Relaxed crystal structures

MgCdSe2 (P-4m2), relaxed in HSE06+D3:
{"group": "P-4m2", "cell": {"a": 4.227, "c": 5.913}, "sites": [["Cd", "1a", 0, 0, 0], ["Mg", "1c", 0.5, 0.5, 0.5], ["Se", "2g", 0, 0.5, 0.2617]]}

Mg3CdTe4 (P-43m), relaxed in HSE06+D3:
{"group": "P-43m", "cell": {"a": 6.372}, "sites": [["Cd", "1a", 0, 0, 0], ["Mg", "3c", 0, 0.5, 0.5], ["Te", "4e", 0.2533, 0.2533, 0.2533]]}

MgCdGe2N4 (Pc), relaxed in HSE06+D3:
{"group": "Pn", "cell": {"a": 6.678, "b": 5.5, "c": 5.257, "beta": 90.09}, "sites": [["Cd", "2a", 0.624, 0.8297, 0.995], ["Mg", "2a", 0.3772, 0.666, 0.4934], ["Ge", "2a", 0.1262, 0.8168, -0.0015], ["Ge", "2a", 0.8751, 0.6761, 0.4978], ["N", "2a", 0.1067, 0.7885, 0.3485], ["N", "2a", 0.906, 0.6795, 0.8474], ["N", "2a", 0.6453, 0.8548, 0.4194], ["N", "2a", 0.3441, 0.641, 0.8858]]}

MgCdGe2N4 (P21), relaxed in HSE06+D3:
{"group": "P2_1", "cell": {"a": 6.683, "b": 5.251, "c": 5.508, "beta": 89.99}, "sites": [["Cd", "2a", 0.627, 0.995, 0.0819], ["Mg", "2a", 0.1215, 0.4931, 0.4166], ["Ge", "2a", 0.1228, -0.0002, 0.0745], ["Ge", "2a", 0.6287, 0.499, 0.4336], ["N", "2a", 0.656, 0.4174, 0.1089], ["N", "2a", 0.1444, 0.8925, 0.3955], ["N", "2a", 0.0922, 0.3492, 0.0726], ["N", "2a", 0.6068, 0.8497, 0.4642]]}

CdZnGe2N4 (Pc), relaxed in HSE06+D3:
{"group": "Pn", "cell": {"a": 6.597, "b": 5.493, "c": 5.261, "beta": 89.94}, "sites": [["Cd", "2a", 0.624, 0.8311, 0.995], ["Zn", "2a", 0.3755, 0.665, 0.4946], ["Ge", "2a", 0.1255, 0.8164, -0.0039], ["Ge", "2a", 0.8745, 0.673, 0.4957], ["N", "2a", 0.1085, 0.7886, 0.346], ["N", "2a", 0.905, 0.6744, 0.8449], ["N", "2a", 0.6427, 0.8543, 0.4173], ["N", "2a", 0.3447, 0.6419, 0.8792]]}

MgCd2ZnGe4N8 (P1), relaxed in HSE06+D3:
{"group": "P1", "cell": {"a": 6.637, "b": 5.497, "c": 5.259, "alpha": 90.06, "beta": 90.01, "gamma": 90}, "sites": [["Cd", "1a", 0.624, 0.8304, 0.995], ["Cd", "1a", 0.1221, 0.1694, 0.495], ["Mg", "1a", 0.3761, 0.665, 0.4932], ["Zn", "1a", 0.8747, 0.3343, 0.9951], ["Ge", "1a", 0.1236, 0.8154, 0.9984], ["Ge", "1a", 0.6263, 0.1821, 0.4963], ["Ge", "1a", 0.8741, 0.6738, 0.496], ["Ge", "1a", 0.3736, 0.3247, 0.9976], ["N", "1a", 0.1058, 0.7886, 0.3478], ["N", "1a", 0.6075, 0.2116, 0.8468], ["N", "1a", 0.9042, 0.6738, 0.846], ["N", "1a", 0.405, 0.32, 0.3464], ["N", "1a", 0.6441, 0.8539, 0.4186], ["N", "1a", 0.1419, 0.1447, 0.9182], ["N", "1a", 0.343, 0.6409, 0.8849], ["N", "1a", 0.8439, 0.3581, 0.3802]]}

CaMg3Cd4Ge8N16 (P1), relaxed in HSE06+D3:
{"group": "P1", "cell": {"a": 6.774, "b": 5.519, "c": 10.558, "alpha": 90.09, "beta": 90.14, "gamma": 89.95}, "sites": [["Cd", "1a", 0.624, 0.83, 0.4975], ["Cd", "1a", 0.6221, 0.8269, 0.9939], ["Cd", "1a", 0.1136, 0.17, 0.2466], ["Cd", "1a", 0.1152, 0.1702, 0.7447], ["Ca", "1a", 0.3774, 0.6706, 0.2422], ["Mg", "1a", 0.3707, 0.6616, 0.7452], ["Mg", "1a", 0.872, 0.3333, 0.4944], ["Mg", "1a", 0.8718, 0.3306, 0.9959], ["Ge", "1a", 0.121, 0.8155, 0.5026], ["Ge", "1a", 0.1176, 0.8147, 0.9946], ["Ge", "1a", 0.6259, 0.1829, 0.2471], ["Ge", "1a", 0.6216, 0.1789, 0.7482], ["Ge", "1a", 0.8743, 0.6804, 0.2475], ["Ge", "1a", 0.8674, 0.6714, 0.7474], ["Ge", "1a", 0.3704, 0.3198, 0.5013], ["Ge", "1a", 0.3692, 0.3131, 0.9951], ["N", "1a", 0.0887, 0.7988, 0.1669], ["N", "1a", 0.0973, 0.7857, 0.6764], ["N", "1a", 0.5998, 0.213, 0.4224], ["N", "1a", 0.6024, 0.2093, 0.9222], ["N", "1a", 0.9054, 0.6799, 0.4227], ["N", "1a", 0.9009, 0.6732, 0.9208], ["N", "1a", 0.3993, 0.2831, 0.1679], ["N", "1a", 0.4006, 0.311, 0.6753], ["N", "1a", 0.6623, 0.8664, 0.204], ["N", "1a", 0.6399, 0.8501, 0.7095], ["N", "1a", 0.1417, 0.1433, 0.4596], ["N", "1a", 0.1388, 0.1426, 0.9548], ["N", "1a", 0.3413, 0.6413, 0.4577], ["N", "1a", 0.3395, 0.6372, 0.946], ["N", "1a", 0.8379, 0.3652, 0.1925], ["N", "1a", 0.8358, 0.3552, 0.69]]}

MgCd2ZnGe4N8 (P-4), relaxed in HSE06+D3:
{"group": "P-4", "cell": {"a": 4.719, "c": 8.589}, "sites": [["Ge", "1a", 0, 0, 0], ["Ge", "1d", 0.5, 0.5, 0.5], ["Mg", "1b", 0, 0, 0.5], ["Zn", "1c", 0.5, 0.5, 0], ["Ge", "2g", 0, 0.5, 0.2496], ["Cd", "2g", 0, 0.5, 0.7501], ["N", "4h", 0.1992, 0.2629, 0.1179], ["N", "4h", 0.6975, 0.7627, 0.6186]]}

MgCd2ZnGe4N8 (Pc), relaxed in HSE06+D3:
{"group": "Pn", "cell": {"a": 6.635, "b": 10.996, "c": 5.259, "beta": 90.01}, "sites": [["Cd", "2a", 0.6232, 0.1658, 0.9951], ["Mg", "2a", 0.3755, 0.0829, 0.4931], ["Ge", "2a", 0.124, 0.159, 0.998], ["Ge", "2a", 0.8732, 0.088, 0.4972], ["N", "2a", 0.1052, 0.1449, 0.3474], ["N", "2a", 0.9043, 0.0893, 0.8462], ["N", "2a", 0.6429, 0.1781, 0.4188], ["N", "2a", 0.3426, 0.0706, 0.8849], ["Cd", "2a", 0.624, 0.6647, 0.995], ["Zn", "2a", 0.3766, 0.5824, 0.4953], ["Ge", "2a", 0.1271, 0.6576, 0.9969], ["Ge", "2a", 0.8757, 0.5867, 0.4966], ["N", "2a", 0.1094, 0.6437, 0.3474], ["N", "2a", 0.9061, 0.5876, 0.8463], ["N", "2a", 0.6442, 0.6765, 0.4182], ["N", "2a", 0.3454, 0.5706, 0.8803]]}
